Relaxed point defects in Cu3Sc4O8 (R-3m)

Each is one defect in a periodic cell, named by the atoms that it adds and removes. Nearby atoms may have rearranged, and its site needn't be the most stable one. Unless it was free, the lattice is the bulk crystal's, which may come from another functional.

One interstitial He atom (Cu12HeO32Sc16, net moment 4 μB), relaxed in r2SCAN with the lattice free:
61
Lattice="6.3979 3.702 -5.7377 -0.0004 7.3932 5.7303 6.3974 -3.7021 5.737" pbc="T T T"
O 6.393 3.71 -3.844
Sc 3.189 1.85 -2.8
Sc 9.587 1.85 -2.805
Sc 6.388 7.399 -2.808
O 4.807 2.765 -1.809
O 7.98 2.768 -1.812
O 6.382 5.556 -1.802
He 3.189 4.29 -0.076
Cu 5.085 2.767 -0.02
Cu 7.77 2.829 -0.025
Cu 6.393 5.431 -0.004
O 3.189 -0.072 1.809
O 9.587 -0.086 1.795
O 1.511 2.795 1.776
O 4.867 2.794 1.776
O 7.905 2.806 1.767
O 11.268 2.806 1.766
O 6.384 5.479 1.799
O 4.716 8.347 1.777
O 8.062 8.349 1.778
O 6.383 0.007 1.893
O 3.189 5.569 1.947
O 9.587 5.56 1.892
Sc 1.586 0.924 2.829
Sc 4.792 0.924 2.829
Sc 7.98 0.922 2.808
Sc 11.194 0.922 2.808
Sc 3.189 3.703 2.813
Sc 9.587 3.709 2.779
Sc 4.788 6.475 2.843
Sc 7.99 6.471 2.824
Sc 6.389 9.249 2.782
Sc 6.388 3.697 2.929
O 3.189 1.863 3.712
O 9.587 1.869 3.659
O 6.394 7.413 3.711
O 4.796 -0.934 3.926
O 7.969 -0.937 3.928
O 6.395 1.854 3.935
O 1.59 4.606 3.93
O 4.789 4.606 3.93
O 7.996 4.612 3.921
O 11.178 4.612 3.921
O 3.189 7.421 3.947
O 9.587 7.403 3.932
Cu 5.006 -0.874 5.712
Cu 7.691 -0.936 5.718
Cu 6.383 1.729 5.733
Cu 1.777 4.662 5.721
Cu 4.602 4.661 5.72
Cu 8.173 4.674 5.716
Cu 11 4.674 5.716
Cu 9.586 7.24 5.725
Cu 3.188 7.295 5.74
O 6.391 1.777 7.536
O 4.713 4.647 7.515
O 8.06 4.645 7.514
Sc 6.387 5.547 8.519
Sc 4.786 2.769 8.561
Sc 7.988 2.773 8.58
O 6.382 3.711 9.448
